Relaxed crystal structures

ThAl4 (I4/mmm), relaxed in r2SCAN:
{"group": "I4/mmm", "cell": {"a": 4.246, "c": 11.244}, "sites": [["Th", "2a", 0, 0, 0], ["Al", "4d", 0, 0.5, 0.25], ["Al", "4e", 0, 0, 0.3882]]}

PaAl4 (I4/mmm), relaxed in r2SCAN:
{"group": "I4/mmm", "cell": {"a": 4.106, "c": 11.296}, "sites": [["Pa", "2a", 0, 0, 0], ["Al", "4d", 0, 0.5, 0.25], ["Al", "4e", 0, 0, 0.3922]]}

PaAl4 (I4/mmm), relaxed in BEEF-vdW:
{"group": "I4/mmm", "cell": {"a": 4.149, "c": 11.295}, "sites": [["Pa", "2a", 0, 0, 0], ["Al", "4d", 0, 0.5, 0.25], ["Al", "4e", 0, 0, 0.3912]]}

UAl4 (I4/mmm), relaxed in r2SCAN:
{"group": "I4/mmm", "cell": {"a": 4.182, "c": 11.202}, "sites": [["U", "2a", 0, 0, 0], ["Al", "4d", 0, 0.5, 0.25], ["Al", "4e", 0, 0, 0.3899]]}

UAl4 (I4/mmm), no spin, relaxed in r2SCAN:
{"group": "I4/mmm", "cell": {"a": 4.05, "c": 11.356}, "sites": [["U", "2a", 0, 0, 0], ["Al", "4d", 0, 0.5, 0.25], ["Al", "4e", 0, 0, 0.3935]]}

PaAl4 (P4/mmm), relaxed in r2SCAN:
{"group": "P4/mmm", "cell": {"a": 4.366, "c": 15.354}, "sites": [["Pa", "1a", 0, 0, 0], ["Pa", "2g", 0, 0, 0.2747], ["Al", "1c", 0.5, 0.5, 0], ["Al", "2h", 0.5, 0.5, 0.275], ["Al", "4i", 0, 0.5, 0.1371], ["Al", "4i", 0, 0.5, 0.4067], ["Al", "1b", 0, 0, 0.5]]}
